Relaxed structures from a DFT study of an N vacancy near the interface of Si4O5N2 on Si(001)

They can include metastable forms and reference structures, such as a clean host or a free molecule. Learned potentials proposed many of the starting structures, and made any amorphous part.

A periodic cell (H6N21O54Si154, charge -1), relaxed in r2SCAN:
235
Lattice="11.5491 0 0 0 11.5491 0 -0.5436 -0.5228 28.8671" pbc="T T T"
O 10.823 7.308 0.096
O 0.347 11.379 0.31
O 3.241 11.338 0.354
Si 9.188 3.839 0.495
Si 10.251 11.442 0.502
O 5.053 6.044 0.597
Si 2.073 3.61 0.721
Si 4.495 7.561 0.674
Si 4.883 11.272 0.654
Si 5.011 3.296 0.801
Si 9.413 7.474 0.995
Si 2.202 7.61 1.029
Si 1.786 11.379 1.148
Si 9.511 1.815 1.798
O 5.501 8.08 1.849
Si 5.394 5.234 2.024
Si 9.527 9.596 1.966
Si 5.418 1.492 2.13
Si 1.757 5.567 2.081
Si 9.368 5.514 2.175
Si 1.795 1.848 2.271
Si 5.502 9.674 2.295
Si 1.776 9.446 2.396
Si 7.538 1.738 3.25
Si 11.304 1.875 3.42
Si 7.366 5.59 3.371
Si 11.359 5.574 3.442
Si 7.591 9.655 3.389
Si 3.626 5.589 3.538
Si 11.305 9.47 3.53
Si 3.661 1.735 3.657
Si 3.66 9.582 3.749
Si 7.485 3.661 4.727
Si 7.489 7.599 4.687
Si 7.564 -0.055 4.81
Si 11.344 -0.085 4.793
Si 11.337 7.513 4.826
Si 3.688 3.702 4.929
Si 11.362 3.715 4.868
Si 3.692 7.537 4.896
Si 3.63 -0.093 5.07
Si 9.394 7.541 6.142
Si 9.463 -0.093 6.194
Si 1.739 3.694 6.246
Si 5.643 3.684 6.217
Si 9.406 3.713 6.165
Si 1.728 7.547 6.2
Si 5.648 7.566 6.19
Si 5.655 11.434 6.229
Si 1.658 -0.102 6.266
Si 9.434 5.639 7.545
Si 9.455 9.492 7.513
Si 1.741 1.792 7.624
Si 5.642 1.778 7.595
Si 9.471 1.806 7.569
Si 1.76 5.639 7.587
Si 5.666 5.635 7.556
Si 1.723 9.488 7.551
Si 5.642 9.492 7.565
Si 3.705 1.763 8.934
Si 7.561 1.775 8.936
Si 3.722 5.64 8.922
Si 11.376 5.641 8.932
Si 3.675 9.506 8.887
Si 7.567 9.508 8.925
Si 11.375 9.498 8.915
Si -0.164 1.792 8.965
Si 7.557 5.638 8.951
Si 3.71 -0.155 10.306
Si -0.13 -0.145 10.324
Si 7.577 -0.128 10.323
Si -0.13 3.706 10.302
Si 3.73 3.688 10.275
Si 7.569 3.688 10.274
Si -0.131 7.595 10.279
Si 3.706 7.6 10.266
Si 7.579 7.588 10.278
Si 5.66 3.693 11.633
Si 9.485 3.652 11.619
Si 9.509 7.603 11.631
Si 5.645 7.662 11.612
Si 1.812 -0.151 11.709
Si 5.637 -0.13 11.674
Si 9.508 -0.122 11.696
Si 1.819 3.669 11.65
Si 1.795 7.561 11.665
Si 9.549 5.609 12.852
Si 5.621 5.697 12.854
Si 5.636 1.785 13.044
Si 1.822 5.592 12.985
Si 9.502 9.505 13.05
Si 1.826 1.777 13.093
Si 9.543 1.792 13.087
Si 1.869 9.468 13.084
Si 5.716 9.537 13.093
Si 7.598 5.769 14.068
Si -0.151 5.41 14.268
Si 3.787 5.662 14.304
Si 7.577 1.752 14.392
Si -0.115 9.414 14.37
Si -0.083 1.762 14.508
Si 3.757 1.889 14.477
Si 3.825 9.498 14.485
Si 7.651 9.6 14.53
Si 7.447 3.87 15.343
Si -0.076 7.357 15.487
Si 7.667 7.522 15.64
Si -0.094 -0.257 15.781
Si 3.855 -0.071 15.786
Si 3.627 3.88 15.831
Si 3.891 7.513 15.787
Si 7.749 -0.013 16.034
Si -0.117 3.672 15.961
Si 1.832 6.955 16.745
Si 9.191 3.834 16.816
Si 5.702 4.425 16.811
Si 5.878 6.785 16.944
Si 9.623 7.007 16.864
Si 1.852 0.103 16.972
H 1.752 1.59 16.993
Si 5.722 -0.041 17.27
Si 1.769 4.553 17.404
Si 9.807 -0.075 17.471
N 9.407 5.372 17.561
O 8.413 2.713 17.815
O 1.494 8.079 17.938
O 5.553 10.077 18.121
O 2.465 3.299 18.374
O 6.138 3.919 18.359
O 9.618 10.182 18.443
O 10.368 1.074 18.535
N 5.813 1.283 18.458
O 6.348 6.986 18.515
N 9.911 7.572 18.488
Si 7.009 2.575 18.637
Si 9.732 5.983 19.12
Si 1.993 -0.158 19.293
Si 1.986 8.349 19.446
O 3.6 8.611 19.363
Si 9.511 8.905 19.433
Si 4.594 9.882 19.436
N 3.714 -0.185 19.543
Si 1.083 5.428 19.668
Si 4.716 1.199 19.82
N 1.208 1.346 19.914
Si 2.179 2.821 19.905
O 11.007 5.435 19.949
Si 7.163 7.111 19.91
Si 11.029 1.239 20.028
N 7.912 8.676 20.005
N 1.348 9.896 19.999
O 7.493 2.312 20.156
O 1.643 6.933 20.228
N 8.469 5.984 20.253
N 3.66 2.353 20.613
O 1.558 4.155 20.646
O 5.531 9.682 20.736
O 7.729 -0.335 20.834
O 10.508 8.947 20.763
O 10.764 -0.104 20.876
O 10.314 2.4 20.914
H 6.119 6.994 20.926
Si 7.12 9.733 21.059
Si 0.062 10.096 21.127
Si 7.191 1.143 21.265
N 5.523 1.016 21.401
Si 8.957 5.704 21.894
H 3.106 0.281 22.101
Si 4.004 1.441 22.091
Si 9.398 2.642 22.249
O 8.783 4.121 22.178
O 8.146 1.62 22.475
O 7.327 9.211 22.597
O 0.687 10.26 22.619
O 7.766 6.511 22.685
O 5.458 7.539 23.379
Si 7.068 7.801 23.351
H 1.286 5.447 23.482
O 3.924 1.967 23.636
O 10.26 2.48 23.597
Si 10.591 6.215 23.6
O 10.485 7.835 23.907
Si 0.978 10.8 24.132
N 0.552 5.532 24.177
O 2.454 -0.126 24.417
H 6.877 4.399 24.378
O 3.07 8.11 24.363
O -0.041 0.429 24.529
O 9.495 5.558 24.625
Si 4.559 7.576 24.716
Si 3.507 1.01 24.918
Si 10.497 1.611 24.928
N 7.65 7.758 24.968
N 0.732 9.41 25.1
N 6.927 4.954 25.219
Si 10.726 8.735 25.244
O 4.841 0.266 25.44
O 4.451 6.089 25.398
Si 8.179 6.101 25.381
O 9.651 9.917 25.43
O 9.172 0.934 25.588
Si 2.029 8.441 25.582
Si 1.106 5.504 25.841
N 5.228 8.688 25.846
O -0.426 2.622 26.013
O 2.932 1.928 26.12
Si 6.915 8.871 26.075
N 7.178 10.59 26.068
Si 5.558 5.19 26.203
O 1.677 6.985 26.196
Si 8.816 11.043 26.246
O 2.25 4.411 26.268
O 10.721 7.819 26.572
Si 5.839 -0.046 26.686
O 2.775 9.324 26.711
N 4.918 3.714 26.801
N -0.202 5.192 26.923
Si 3.224 3.304 26.967
N 8.666 6.161 27.004
Si 4.299 9.146 27.197
O 6.38 1.354 27.314
Si 11.004 3.555 27.319
Si 10.288 6.471 27.364
O 6.122 6.08 27.452
O 7.293 8.418 27.599
O 9.172 11.035 27.836
Si 5.906 2.793 27.938
N 4.972 10.581 27.89
O 9.583 3.456 28.049
Si 7.457 6.833 28.006
O 4.285 7.944 28.262
O 0.445 2.906 28.405
H 1.126 7.29 28.538
O 7.204 3.504 28.602
N 3.005 3.023 28.694

A periodic cell (H6N21O54Si154, charge -1), relaxed in r2SCAN:
235
Lattice="11.5491 0 0 0 11.5491 0 -0.5436 -0.5228 28.8671" pbc="T T T"
O 10.828 7.274 0.176
O 0.368 11.34 0.305
O 3.265 11.31 0.361
Si 9.212 3.835 0.538
Si 10.27 11.407 0.471
O 5.048 6.031 0.586
Si 2.103 3.561 0.681
Si 4.49 7.551 0.664
Si 4.909 11.267 0.656
Si 5.066 3.275 0.806
Si 9.402 7.449 1.042
Si 2.202 7.581 1.061
Si 1.804 11.343 1.146
Si 9.524 1.78 1.788
O 5.527 8.07 1.812
Si 5.4 5.223 2.014
Si 9.531 9.582 1.972
Si 5.441 1.474 2.14
Si 1.752 5.514 2.062
Si 9.349 5.49 2.221
Si 1.803 1.818 2.255
Si 5.519 9.654 2.288
Si 1.786 9.422 2.414
Si 7.557 1.705 3.256
Si 11.314 1.839 3.412
Si 11.364 5.532 3.445
Si 7.349 5.564 3.397
Si 7.597 9.63 3.398
Si 3.622 5.543 3.525
Si 11.309 9.443 3.535
Si 3.668 1.706 3.649
Si 3.679 9.549 3.748
Si 7.484 3.624 4.738
Si 7.489 7.571 4.695
Si 7.571 -0.084 4.819
Si 11.344 7.475 4.818
Si 11.35 11.434 4.795
Si 3.693 3.664 4.932
Si 11.362 3.673 4.872
Si 3.694 7.495 4.882
Si 3.641 11.426 5.065
Si 9.402 7.496 6.134
Si 5.644 3.635 6.231
Si 1.741 3.652 6.247
Si 9.407 3.668 6.175
Si 1.733 7.507 6.189
Si 5.643 7.523 6.185
Si 5.66 11.399 6.234
Si 9.47 11.419 6.198
Si 1.666 11.409 6.261
Si 9.437 5.599 7.546
Si 1.727 9.445 7.539
Si 9.464 9.443 7.501
Si 1.743 1.748 7.626
Si 5.646 1.73 7.617
Si 9.467 1.759 7.586
Si 1.761 5.601 7.581
Si 5.667 5.595 7.558
Si 5.637 9.446 7.554
Si 3.7 1.711 8.943
Si -0.169 5.601 8.931
Si 3.72 5.6 8.919
Si -0.169 9.446 8.903
Si 7.57 9.444 8.898
Si 3.673 9.458 8.877
Si -0.162 1.739 8.972
Si 7.563 1.713 8.968
Si 7.559 5.596 8.952
Si 3.723 3.646 10.268
Si 7.568 3.65 10.28
Si -0.13 3.663 10.296
Si 7.583 7.549 10.279
Si -0.125 7.553 10.28
Si 3.702 7.559 10.264
Si -0.129 11.338 10.32
Si 3.702 11.331 10.306
Si 7.578 11.319 10.324
Si 1.815 3.621 11.646
Si 9.491 3.615 11.619
Si 5.647 3.659 11.625
Si 5.643 7.631 11.604
Si 9.517 7.565 11.633
Si 1.798 7.516 11.674
Si 1.806 11.309 11.711
Si 5.631 11.315 11.667
Si 9.512 11.32 11.694
Si 5.608 5.675 12.842
Si 9.561 5.581 12.853
Si 5.665 1.707 12.971
Si 9.514 1.71 13.023
Si 1.818 5.544 12.984
Si 1.809 1.703 13.053
Si 1.866 9.397 13.131
Si 9.539 9.423 13.112
Si 5.667 9.459 13.148
Si 7.59 5.761 14.036
Si -0.145 5.387 14.281
Si 3.779 5.649 14.302
Si -0.134 1.628 14.42
Si 3.791 1.714 14.362
Si 7.572 1.728 14.357
Si -0.074 9.273 14.481
Si 7.635 9.583 14.528
Si 3.775 9.345 14.599
Si 7.477 3.856 15.299
Si 3.809 3.71 15.606
Si 7.605 7.507 15.612
Si -0.011 7.219 15.681
Si 3.851 -0.154 15.795
Si -0.158 3.527 15.81
Si -0.087 11.23 15.791
Si 7.74 -0.004 16.015
Si 3.698 7.342 15.987
H 1.775 1.651 16.824
Si 9.211 3.855 16.788
Si 1.913 4.25 16.842
Si 5.743 4.428 16.773
Si 9.549 7.027 16.831
Si 5.821 6.787 16.934
Si 1.851 0.169 16.955
Si 5.721 -0.002 17.274
Si 1.683 6.678 17.287
Si 9.796 -0.02 17.446
N 9.374 5.391 17.541
O 8.433 2.728 17.773
O 1.493 8.283 17.986
O 2.343 3.454 18.249
O 5.558 10.169 18.199
O 6.172 3.968 18.332
N 5.805 1.369 18.409
O 9.51 10.275 18.435
O 10.383 1.133 18.496
O 6.342 7.015 18.486
N 9.787 7.645 18.452
Si 7.034 2.617 18.597
Si 9.708 6.046 19.081
Si 1.972 0.073 19.287
Si 9.438 8.99 19.41
N 3.695 -0.011 19.532
Si 1.935 8.623 19.496
O 3.559 8.799 19.46
Si 4.57 10.045 19.5
Si 1.13 5.884 19.648
Si 4.698 1.372 19.768
Si 2.159 3.076 19.812
O 11.066 5.553 19.791
N 1.179 1.591 19.878
Si 7.133 7.169 19.887
Si 11.006 1.406 19.992
N 7.854 8.748 20.032
N 1.307 10.167 20.015
O 7.517 2.354 20.112
N 8.446 6.033 20.226
O 1.523 7.32 20.428
N 3.637 2.553 20.53
O 1.686 4.517 20.453
O 10.463 9.129 20.702
O 10.262 2.574 20.845
O 5.493 9.834 20.813
O 7.702 -0.252 20.942
O 10.744 0.107 20.912
H 6.086 7.032 20.901
Si 7.087 9.808 21.11
Si -0.002 10.277 21.116
Si 7.164 1.253 21.271
N 5.484 1.194 21.355
Si 8.915 5.824 21.855
H 2.995 0.498 22.002
Si 3.954 1.61 22.03
Si 9.415 2.75 22.237
O 8.922 4.273 22.265
O 10.332 6.519 22.339
O 8.097 1.809 22.466
O 7.307 9.246 22.634
O 0.568 10.327 22.641
O 7.721 6.545 22.678
O 5.441 7.556 23.392
Si 7.043 7.827 23.365
O 10.312 2.407 23.531
O 3.921 2.012 23.618
H 1.388 5.816 23.629
Si 10.731 6.586 23.927
Si 0.972 10.805 24.15
N 0.661 5.757 24.336
O 2.475 -0.128 24.366
H 6.947 4.417 24.383
O 3.067 8.059 24.405
O 9.553 5.692 24.619
O 0.022 0.45 24.659
Si 4.566 7.554 24.743
Si 3.517 1.021 24.884
Si 10.496 1.613 24.918
N 7.654 7.766 24.975
N 0.74 9.362 25.061
N 7.001 4.946 25.242
Si 10.745 8.62 25.249
O 4.854 0.282 25.426
O 4.505 6.054 25.396
Si 8.217 6.13 25.406
O 9.675 9.845 25.384
O 9.176 0.887 25.539
Si 2.056 8.465 25.626
N 5.231 8.673 25.865
O 11.008 2.708 25.982
Si 1.209 5.59 25.98
O 2.944 1.945 26.09
Si 6.915 8.863 26.094
N 7.195 10.571 26.053
Si 5.612 5.167 26.212
Si 8.849 10.989 26.202
O 2.316 4.445 26.338
O 1.796 7.052 26.389
Si 5.861 -0.048 26.667
O 10.79 7.873 26.708
O 2.801 9.438 26.677
N 4.969 3.692 26.803
Si 3.272 3.288 26.977
N -0.14 5.23 26.991
N 8.711 6.194 27.026
Si 4.301 9.169 27.201
O 6.424 1.339 27.298
Si -0.507 3.583 27.329
Si 10.329 6.494 27.439
O 6.157 6.068 27.463
O 7.295 8.415 27.619
O 9.219 10.989 27.794
Si 5.958 2.771 27.936
N 5.004 10.588 27.891
Si 7.481 6.833 28.029
O 9.687 3.532 28.172
O 4.229 7.953 28.25
O 0.547 2.847 28.297
O 7.269 3.483 28.567
H 1.105 7.297 28.589
N 3.062 2.979 28.699

A periodic cell (H6N21O54Si154, charge -1), relaxed in r2SCAN:
235
Lattice="11.5491 0 0 0 11.5491 0 -0.5436 -0.5228 28.8671" pbc="T T T"
O 10.841 7.364 0.025
O 0.382 11.347 0.304
O 3.277 11.321 0.35
Si 9.227 3.816 0.524
Si 10.283 11.388 0.451
O 5.099 6.026 0.592
Si 4.921 11.254 0.634
Si 2.129 3.569 0.687
Si 4.526 7.537 0.663
Si 5.094 3.274 0.797
Si 9.437 7.45 0.933
Si 2.229 7.584 1.018
Si 1.82 11.351 1.137
Si 9.531 1.769 1.774
O 5.507 8.06 1.859
Si 9.54 9.561 1.937
Si 5.438 5.219 2.018
Si 5.453 1.466 2.129
Si 1.779 5.532 2.052
Si 9.397 5.514 2.167
Si 1.819 1.824 2.255
Si 5.519 9.657 2.286
Si 1.8 9.419 2.388
Si 7.566 1.712 3.245
Si 11.321 1.846 3.4
Si 7.397 5.588 3.368
Si 11.384 5.553 3.43
Si 7.61 9.639 3.376
Si 3.646 5.562 3.517
Si 11.318 9.446 3.509
Si 3.683 1.717 3.644
Si 3.678 9.566 3.744
Si 7.502 3.646 4.715
Si 7.501 7.589 4.683
Si 7.576 -0.076 4.805
Si 11.35 7.493 4.814
Si 11.351 11.439 4.781
Si 3.699 3.683 4.921
Si 11.369 3.69 4.855
Si 3.701 7.514 4.88
Si 3.639 11.442 5.063
Si 9.404 7.525 6.134
Si 9.47 -0.112 6.19
Si 1.744 3.675 6.237
Si 5.654 3.668 6.209
Si 9.413 3.694 6.162
Si 1.738 7.531 6.189
Si 5.652 7.549 6.179
Si 5.663 11.417 6.224
Si 1.663 11.429 6.257
Si 9.431 5.625 7.54
Si 1.723 9.471 7.544
Si 9.453 9.473 7.51
Si 1.738 1.774 7.619
Si 5.644 1.762 7.593
Si 9.464 1.787 7.571
Si 1.757 5.623 7.578
Si 5.665 5.622 7.551
Si 5.637 9.473 7.555
Si 3.701 1.747 8.93
Si 7.554 1.755 8.949
Si 3.717 5.629 8.916
Si 11.37 5.631 8.927
Si 3.672 9.492 8.881
Si 7.557 9.486 8.919
Si 11.371 9.482 8.908
Si -0.17 1.775 8.962
Si 7.551 5.628 8.951
Si -0.147 -0.165 10.319
Si 3.7 -0.173 10.305
Si 7.556 -0.163 10.331
Si -0.147 3.695 10.294
Si 3.716 3.677 10.268
Si 7.551 3.681 10.278
Si -0.146 7.584 10.279
Si 3.693 7.59 10.265
Si 7.562 7.579 10.288
Si 9.47 3.646 11.617
Si 1.8 3.66 11.639
Si 5.635 3.689 11.637
Si 9.496 7.604 11.639
Si 5.621 7.657 11.625
Si 1.795 -0.176 11.699
Si 5.614 -0.16 11.693
Si 9.489 -0.157 11.696
Si 1.779 7.557 11.665
Si 9.522 5.609 12.85
Si 5.591 5.694 12.868
Si 5.624 1.774 13.038
Si 1.792 5.584 12.976
Si 1.79 1.758 13.064
Si 9.492 1.768 13.059
Si 1.841 9.456 13.098
Si 5.675 9.513 13.14
Si 9.491 9.49 13.09
Si 7.573 5.776 14.07
Si -0.179 5.428 14.264
Si 3.74 5.677 14.315
Si -0.138 1.708 14.448
Si 3.723 1.825 14.438
Si 7.551 1.756 14.408
Si -0.115 9.402 14.423
Si 3.762 9.466 14.539
Si 7.623 9.601 14.56
Si 7.435 3.885 15.353
Si -0.093 7.34 15.558
Si 7.639 7.515 15.652
Si -0.129 -0.24 15.815
Si 3.796 -0.082 15.818
Si 3.676 3.816 15.757
Si -0.202 3.606 15.856
Si 3.789 7.477 15.875
Si 7.699 0.003 16.061
Si 5.69 4.451 16.823
Si 9.167 3.861 16.853
Si 1.739 6.892 16.93
Si 9.586 7.007 16.91
Si 1.804 0.2 17.016
H 1.772 1.698 16.99
Si 5.834 6.806 16.952
Si 1.77 4.379 17.08
Si 5.661 0.006 17.298
Si 9.751 -0.04 17.497
N 9.461 5.372 17.61
O 8.368 2.735 17.818
O 1.395 7.909 18.175
O 5.477 10.151 18.177
N 5.721 1.369 18.437
O 6.116 3.973 18.37
O 10.316 1.114 18.547
O 2.053 3.699 18.546
O 6.324 6.996 18.501
N 9.848 7.612 18.509
O 9.535 10.22 18.457
Si 6.964 2.611 18.646
Si 9.768 6.022 19.181
Si 1.906 -0.018 19.351
O 3.503 8.719 19.396
Si 9.435 8.943 19.453
Si 4.505 9.978 19.49
N 3.629 -0.077 19.565
Si 1.909 8.423 19.623
Si 4.609 1.329 19.802
O 11.123 5.571 19.924
Si 7.138 7.09 19.912
N 1.111 1.508 19.958
N 7.836 8.688 20.01
N 1.261 10.022 20.017
Si 10.936 1.33 20.061
Si 2.004 3.064 20.051
O 7.444 2.32 20.151
N 8.44 5.964 20.238
N 3.559 2.514 20.575
O 1.602 7.183 20.635
O 7.609 -0.31 20.817
O 10.438 9.029 20.772
O 5.441 9.732 20.78
O 10.681 -0.011 20.915
O 10.185 2.487 20.914
H 6.062 6.968 20.892
O 1.496 4.304 21
Si 0.696 5.821 21.149
Si 7.04 9.744 21.067
Si -0.021 10.186 21.16
Si 7.094 1.168 21.266
N 5.415 1.133 21.367
Si 8.895 5.695 21.926
H 2.945 0.483 22.066
Si 3.913 1.586 22.076
O 8.601 4.109 22.236
Si 9.278 2.662 22.279
O 8.049 1.604 22.486
O 7.661 6.505 22.64
O 7.292 9.232 22.594
O 0.635 10.335 22.635
Si 10.848 6.16 23.33
Si 7.046 7.807 23.334
O 5.435 7.572 23.359
O 3.927 2.018 23.65
O 10.201 2.443 23.576
H 1.451 5.293 23.644
O 10.682 7.803 23.727
Si 1.005 10.825 24.153
H 6.933 4.41 24.278
N 0.668 5.442 24.268
O 2.502 -0.121 24.398
O 3.08 8.07 24.386
O 9.636 5.63 24.479
O 0.026 0.479 24.573
Si 4.572 7.541 24.713
Si 3.543 1.02 24.917
Si 10.493 1.613 24.922
N 7.686 7.736 24.921
N 7.025 4.92 25.147
Si 10.779 8.671 25.095
N 0.772 9.416 25.091
O 4.523 6.031 25.349
Si 8.305 6.07 25.26
O 9.687 9.86 25.3
O 4.89 0.279 25.426
O 9.195 0.879 25.57
Si 2.052 8.438 25.602
N 5.258 8.646 25.843
Si 1.176 5.499 25.904
O -0.481 2.657 25.997
Si 6.951 8.823 26.044
N 7.217 10.541 26.037
O 2.969 1.922 26.133
Si 5.651 5.14 26.139
Si 8.87 10.96 26.177
O 1.723 6.997 26.265
O 2.342 4.432 26.355
O 10.74 7.769 26.437
Si 5.894 -0.074 26.662
O 2.817 9.338 26.71
N 5.002 3.671 26.775
N 8.724 6.105 26.917
Si 3.301 3.289 26.98
N -0.13 5.183 26.984
Si 4.338 9.126 27.187
O 6.452 1.31 27.313
Si -0.49 3.55 27.33
Si 10.328 6.462 27.299
O 6.172 6.025 27.41
O 7.349 8.364 27.56
O 9.248 10.925 27.771
Si 5.98 2.758 27.915
Si 7.519 6.77 27.924
N 5.02 10.562 27.877
O 9.689 3.46 28.146
O 0.554 2.835 28.329
O 4.322 7.93 28.262
H 1.141 7.287 28.539
O 7.277 3.476 28.573
N 3.087 2.993 28.709

A periodic cell (H6N21O54Si154, net moment 1 μB), relaxed in r2SCAN:
235
Lattice="11.5491 0 0 0 11.5491 0 -0.5436 -0.5228 28.8671" pbc="T T T"
O 10.83 7.274 0.176
O 0.369 11.353 0.304
O 3.265 11.322 0.357
Si 9.211 3.837 0.534
Si 10.272 11.412 0.472
O 5.048 6.038 0.586
Si 2.104 3.571 0.693
Si 4.488 7.557 0.664
Si 4.907 11.271 0.655
Si 5.067 3.282 0.811
Si 9.403 7.456 1.04
Si 2.2 7.596 1.056
Si 1.806 11.356 1.143
Si 9.524 1.788 1.785
O 5.518 8.077 1.82
Si 5.401 5.235 2.014
Si 9.531 9.591 1.968
Si 5.441 1.479 2.141
Si 1.752 5.532 2.061
Si 9.35 5.497 2.217
Si 1.804 1.828 2.26
Si 5.515 9.663 2.287
Si 1.786 9.436 2.411
Si 7.556 1.722 3.251
Si 11.312 1.856 3.409
Si 7.349 5.583 3.39
Si 11.363 5.554 3.441
Si 7.596 9.648 3.39
Si 3.621 5.565 3.522
Si 11.309 9.461 3.531
Si 3.67 1.723 3.649
Si 3.676 9.568 3.747
Si 7.482 3.644 4.728
Si 7.488 7.593 4.688
Si 7.569 -0.066 4.811
Si 11.341 7.498 4.817
Si 11.347 11.453 4.79
Si 3.691 3.686 4.924
Si 11.361 3.695 4.863
Si 3.693 7.516 4.881
Si 3.638 11.445 5.063
Si 9.397 7.526 6.131
Si 9.467 -0.105 6.19
Si 1.739 3.678 6.237
Si 5.642 3.664 6.217
Si 9.404 3.697 6.162
Si 1.731 7.534 6.186
Si 5.644 7.552 6.18
Si 5.659 11.424 6.225
Si 1.662 11.434 6.255
Si 5.666 5.622 7.546
Si 9.432 5.626 7.535
Si 1.723 9.474 7.534
Si 5.637 9.477 7.55
Si 9.456 9.476 7.499
Si 1.74 1.777 7.614
Si 5.641 1.761 7.598
Si 9.465 1.791 7.568
Si 1.759 5.626 7.572
Si 3.7 1.747 8.925
Si 7.558 1.754 8.942
Si 3.719 5.63 8.907
Si 7.555 5.627 8.941
Si 11.375 5.63 8.917
Si 3.671 9.493 8.868
Si 7.564 9.488 8.903
Si 11.374 9.483 8.896
Si -0.166 1.776 8.954
Si 3.702 7.591 10.247
Si -0.137 -0.166 10.305
Si 3.702 -0.174 10.29
Si 7.568 -0.166 10.316
Si -0.135 3.696 10.283
Si 3.724 3.677 10.255
Si 7.564 3.679 10.264
Si -0.135 7.585 10.263
Si 7.577 7.58 10.266
Si 9.483 3.643 11.603
Si 1.814 3.657 11.626
Si 5.649 3.688 11.614
Si 1.792 7.556 11.645
Si 9.509 7.598 11.617
Si 5.639 7.662 11.592
Si 1.803 -0.179 11.686
Si 5.622 -0.164 11.663
Si 9.504 -0.161 11.68
Si 9.543 5.606 12.832
Si 5.619 5.7 12.825
Si 1.807 1.755 13.05
Si 5.64 1.766 13.002
Si 9.514 1.764 13.041
Si 1.814 5.585 12.953
Si 1.861 9.451 13.078
Si 5.69 9.513 13.106
Si 9.511 9.48 13.064
Si 7.59 5.778 14.041
Si -0.153 5.417 14.241
Si 3.778 5.684 14.265
Si -0.116 1.702 14.436
Si 7.564 1.748 14.368
Si 3.753 1.812 14.408
Si -0.096 9.381 14.396
Si 3.789 9.459 14.512
Si 7.638 9.611 14.517
Si 7.449 3.874 15.306
Si -0.064 7.321 15.537
Si 7.639 7.534 15.608
Si 3.734 3.823 15.688
Si -0.099 -0.265 15.78
Si 3.844 -0.093 15.791
Si -0.17 3.607 15.843
Si 3.825 7.465 15.842
Si 7.734 0.003 16.02
Si 9.18 3.861 16.795
Si 5.726 4.45 16.796
Si 9.582 7.036 16.84
H 1.773 1.643 16.944
Si 5.862 6.807 16.931
Si 1.782 6.881 16.905
Si 1.843 0.152 16.969
Si 1.846 4.352 17.025
Si 5.713 -0.013 17.269
Si 9.788 -0.035 17.45
N 9.391 5.398 17.536
O 8.412 2.739 17.789
O 1.462 8.023 18.078
O 5.542 10.128 18.153
O 6.145 3.955 18.344
N 5.794 1.338 18.428
O 2.27 3.486 18.38
O 9.562 10.239 18.431
O 10.366 1.118 18.504
O 6.342 7.025 18.492
N 9.849 7.623 18.463
Si 7.011 2.605 18.614
Si 9.716 6.029 19.085
Si 1.976 -0.044 19.298
O 3.573 8.705 19.407
Si 9.466 8.962 19.418
N 3.696 -0.096 19.539
Si 1.966 8.473 19.545
Si 4.58 9.969 19.469
Si 4.698 1.292 19.794
O 11.056 5.482 19.814
N 1.179 1.467 19.902
Si 2.13 2.947 19.911
Si 1.118 5.669 19.894
Si 7.145 7.154 19.893
Si 10.997 1.328 20.004
N 7.877 8.726 20.016
N 1.322 10.024 20.015
O 7.497 2.342 20.127
N 8.456 6.016 20.221
O 1.594 7.153 20.489
N 3.634 2.461 20.561
O 1.593 4.305 20.701
O 10.479 9.047 20.725
O 5.508 9.763 20.773
O 7.708 -0.28 20.91
O 10.74 0.004 20.882
O 10.278 2.499 20.867
H 6.098 7.014 20.902
Si 7.1 9.779 21.096
Si 0.016 10.194 21.13
Si 7.171 1.217 21.275
N 5.494 1.122 21.372
Si 8.916 5.796 21.861
H 3.036 0.399 22.037
Si 3.971 1.53 22.065
Si 9.419 2.715 22.25
O 8.916 4.237 22.234
O 10.344 6.475 22.334
O 8.108 1.763 22.469
O 7.313 9.224 22.618
O 0.607 10.298 22.636
O 7.724 6.53 22.668
O 5.442 7.546 23.387
Si 7.044 7.81 23.366
O 10.308 2.409 23.55
O 3.919 1.98 23.63
H 1.399 5.819 23.648
Si 10.73 6.564 23.933
Si 0.979 10.785 24.159
N 0.661 5.742 24.342
O 2.476 -0.148 24.388
H 6.949 4.392 24.392
O 3.067 8.048 24.403
O 0.016 0.432 24.63
O 9.543 5.671 24.609
Si 4.567 7.545 24.743
Si 3.516 1.001 24.91
Si 10.504 1.6 24.929
N 7.657 7.754 24.971
N 0.739 9.343 25.062
N 6.997 4.935 25.242
Si 10.742 8.606 25.251
O 4.861 0.27 25.434
O 4.505 6.045 25.393
Si 8.216 6.115 25.41
O 9.675 9.833 25.383
O 9.184 0.876 25.545
Si 2.059 8.451 25.63
N 5.234 8.667 25.86
O 11.033 2.684 25.992
Si 1.21 5.577 25.988
O 2.944 1.931 26.107
Si 6.918 8.856 26.091
N 7.199 10.564 26.051
Si 5.61 5.159 26.214
Si 8.852 10.978 26.206
O 2.316 4.432 26.339
O 1.801 7.038 26.392
Si 5.87 -0.054 26.675
O 10.791 7.857 26.705
O 2.804 9.43 26.676
N 4.968 3.684 26.805
Si 3.273 3.281 26.986
N -0.142 5.218 26.993
N 8.712 6.183 27.027
Si 4.305 9.166 27.199
O 6.429 1.334 27.305
Si -0.504 3.57 27.334
Si 10.329 6.482 27.442
O 6.157 6.064 27.46
O 7.3 8.408 27.613
O 9.22 10.98 27.796
Si 5.959 2.768 27.94
N 5.007 10.584 27.893
Si 7.481 6.827 28.028
O 9.679 3.517 28.158
O 4.239 7.952 28.248
O 0.542 2.846 28.316
O 7.265 3.488 28.571
H 1.101 7.315 28.586
N 3.061 2.985 28.707
